Relaxed surfaces of NiSnO3 (R-3)

Miller indices refer to the conventional cell with roughly a = 5.3 Å, c = 14.2 Å. A slab's termination, or an adsorbate's site, needn't be the most stable one. Unless it was free, the lattice is the bulk crystal's, which may come from another functional.

A (0001) slab (8 Ni, 24 O and 8 Sn atoms), relaxed in r2SCAN+U:
40
Lattice="5.257 0 0 -2.6285 4.5527 0 0 0 32.3786" pbc="T T F"
Ni 0 3.035 7.634
O 1.649 0.033 8.056
O 4.404 1.412 8.056
O 1.832 3.108 8.056
Sn 2.628 1.518 9.009
Sn 0 0 9.346
O 3.469 0.142 10.353
O 1.016 1.477 10.353
O 3.4 2.934 10.353
Ni 0 3.035 11.257
Ni 2.628 1.518 11.831
O -0.786 1.669 12.716
O 1.576 3.038 12.716
O -0.791 4.399 12.716
Sn 0 0 13.567
Sn 0 3.035 14.153
O 0.779 1.37 15.01
O -1.832 3.194 15.01
O 1.053 4.542 15.01
Ni 2.628 1.518 15.917
Ni 0 0 16.462
O 1.85 0.148 17.368
O 4.204 1.528 17.368
O 1.832 2.877 17.368
Sn 0 3.035 18.226
Sn 2.628 1.518 18.812
O 0.791 1.672 19.663
O -1.576 3.032 19.663
O 0.786 4.402 19.663
Ni 0 0 20.548
Ni 0 3.035 21.122
O 1.612 0.04 22.025
O 4.416 1.376 22.025
O 1.857 3.136 22.025
Sn 2.628 1.518 23.033
Sn 0 0 23.369
O 3.481 0.106 24.323
O 0.98 1.485 24.323
O 3.424 2.962 24.323
Ni 0 3.035 24.744

A (10-17) slab (24 Ni, 72 O and 24 Sn atoms), relaxed in r2SCAN+U:
120
Lattice="5.257 0 0 0 23.2021 0 0 0 27.9683" pbc="T T F"
O 3.725 20.642 7.211
O 0.846 21.917 7.699
Ni 0.037 0.41 7.97
O 3.44 0.385 8.366
Sn 5.183 20.103 8.44
Sn 2.665 21.708 8.497
O 4.573 18.203 8.683
O 0.943 1.759 8.967
O 3.688 13.364 9.025
O 1.795 19.9 9.236
O 3.452 3.086 9.523
Ni 5.24 16.512 9.516
O 0.784 14.687 9.561
Ni 2.796 18.207 9.56
Ni 2.628 4.764 9.81
O 4.217 21.181 9.898
Sn 2.617 1.231 10.094
O 0.778 4.681 10.206
O 3.381 16.313 10.215
Sn 5.14 12.826 10.264
Sn 2.601 14.398 10.313
Sn 5.246 2.822 10.418
O 1.852 22.529 10.353
O 4.533 10.919 10.543
O 3.567 6.08 10.802
O 1.085 17.571 10.801
O 1.755 12.579 11.037
O 4.4 1.015 11.11
Ni 2.63 20.73 11.184
Ni 5.255 22.338 11.239
O 0.791 7.42 11.403
Ni 5.223 9.237 11.376
Ni 2.764 10.885 11.436
O 3.415 18.815 11.387
O 1.604 2.235 11.632
O 4.163 13.866 11.732
Sn 5.231 5.541 11.955
O 3.374 8.981 12.088
Sn 2.63 16.958 12.126
O 0.792 20.491 12.059
O 4.475 3.624 12.218
O 1.839 15.111 12.242
Sn 0.017 18.625 12.186
Sn 2.585 7.088 12.258
O 3.687 21.769 12.594
O 1.089 10.238 12.672
O 1.771 5.255 12.93
O 4.469 16.809 12.949
Ni 0.007 1.738 13.013
Ni 2.618 3.359 13.082
Ni 2.625 13.365 13.052
Ni 5.248 14.922 13.114
O 0.778 23.021 13.158
O 3.406 11.463 13.264
O 4.201 6.498 13.482
O 1.583 18.028 13.499
O 3.407 1.492 13.84
O 0.777 13.123 13.925
Sn 5.25 21.186 13.901
Sn 2.63 22.837 13.939
Sn 2.627 9.608 14.029
O 4.48 19.322 14.043
O 1.85 7.751 14.128
Sn 0.007 11.259 14.067
O 1.056 2.745 14.486
O 3.674 14.417 14.47
O 1.851 20.982 14.705
O 4.479 9.424 14.81
Ni 2.639 5.884 14.886
Ni 0.009 17.523 14.854
Ni 2.632 19.08 14.917
O 3.486 3.988 15.038
Ni 5.25 7.505 14.955
O 0.788 15.636 15.02
O 4.168 22.207 15.296
O 1.57 10.676 15.374
Sn 2.672 2.155 15.71
O 3.418 17.334 15.727
O 0.782 5.619 15.751
Sn 5.24 13.82 15.782
Sn 2.627 15.487 15.843
O 1.883 0.262 15.881
O 4.465 11.954 15.909
Sn 0.026 3.702 16.014
O 1.094 18.579 16.237
O 3.653 7.008 16.336
Ni 2.493 21.56 16.532
Ni 0.034 0.006 16.593
O 4.466 1.822 16.565
O 1.842 13.63 16.581
Ni 0.002 10.107 16.729
Ni 2.627 11.715 16.785
O 0.857 8.228 16.858
O 3.501 19.866 16.931
O 1.69 3.163 17.167
O 4.172 14.874 17.167
O 0.724 21.526 17.426
Sn 0.011 6.421 17.55
O 3.404 9.916 17.615
Sn 2.656 18.047 17.656
Sn 0.117 19.619 17.704
O 4.479 4.562 17.763
O 1.876 16.132 17.753
Sn 2.64 8.012 17.875
O 1.04 11.264 18.071
Ni 2.629 4.479 18.158
O 1.805 6.157 18.446
Ni 2.461 14.238 18.409
O 4.473 17.758 18.408
Ni 0.017 15.933 18.453
O 3.462 12.545 18.732
O 1.569 19.081 18.943
O 4.314 7.484 19.001
O 0.683 14.242 19.286
Sn 2.592 10.737 19.471
Sn 0.074 12.342 19.528
O 1.817 8.858 19.602
Ni 5.22 8.833 19.998
O 4.411 10.528 20.269
O 1.531 11.803 20.757

A (10-14) slab (16 Ni, 48 O and 16 Sn atoms), relaxed in r2SCAN+U:
80
Lattice="5.257 0 0 0 15.3084 0 0 0 25.3367" pbc="T T F"
O 1.052 1.857 7.174
O 1.052 9.511 7.174
O 3.393 3.035 8.03
O 1.916 6.746 8.043
O 3.393 10.689 8.03
O 1.916 14.4 8.043
Sn 2.502 1.023 8.24
Sn 2.502 8.677 8.24
Ni 2.589 4.851 8.41
Ni 2.589 12.505 8.41
Sn 5.218 2.561 8.664
Sn 5.218 10.216 8.664
O 4.382 0.604 8.923
Ni 0.14 6.503 8.872
O 4.382 8.259 8.923
Ni 0.14 14.157 8.872
O 0.734 4.463 9.027
O 0.734 12.117 9.027
O 1.524 1.681 9.914
O 3.707 5.546 9.907
O 1.524 9.336 9.914
O 3.707 13.201 9.907
O 4.467 2.771 10.714
O 4.467 10.426 10.714
O 0.773 6.597 10.791
O 0.773 14.251 10.791
Sn 5.25 4.601 11.036
Sn 5.25 12.255 11.036
Ni 5.25 0.855 11.053
Ni 5.25 8.509 11.053
Ni 2.616 2.352 11.51
Sn 2.633 6.193 11.52
Ni 2.616 10.007 11.51
Sn 2.633 13.847 11.52
O 3.404 0.385 11.843
O 1.835 4.239 11.798
O 3.404 8.039 11.843
O 1.835 11.894 11.798
O 4.204 5.284 12.637
O 4.204 12.939 12.637
O 1.053 1.503 12.699
O 1.053 9.158 12.699
O 3.422 2.549 13.539
O 1.853 6.403 13.494
O 3.422 10.203 13.539
O 1.853 14.057 13.494
Sn 2.624 0.595 13.817
Ni 2.641 4.436 13.826
Sn 2.624 8.249 13.817
Ni 2.641 12.09 13.826
Sn 0.007 2.187 14.301
Ni 0.006 5.933 14.283
Sn 0.007 9.841 14.301
Ni 0.006 13.588 14.283
O 4.483 0.191 14.545
O 4.483 7.845 14.545
O 0.79 4.016 14.623
O 0.79 11.671 14.623
O 1.55 1.242 15.43
O 3.733 5.106 15.422
O 1.55 8.896 15.43
O 3.733 12.761 15.422
O 4.523 2.325 16.309
O 4.523 9.979 16.309
O 0.875 6.184 16.414
O 0.875 13.838 16.414
Ni 5.117 0.285 16.465
Ni 5.117 7.939 16.465
Sn 0.039 4.227 16.672
Sn 0.039 11.881 16.672
Ni 2.668 1.937 16.927
Ni 2.668 9.591 16.927
Sn 2.755 5.765 17.096
Sn 2.755 13.419 17.096
O 3.341 0.042 17.294
O 1.864 3.753 17.307
O 3.341 7.696 17.294
O 1.864 11.407 17.307
O 4.205 4.931 18.163
O 4.205 12.586 18.163
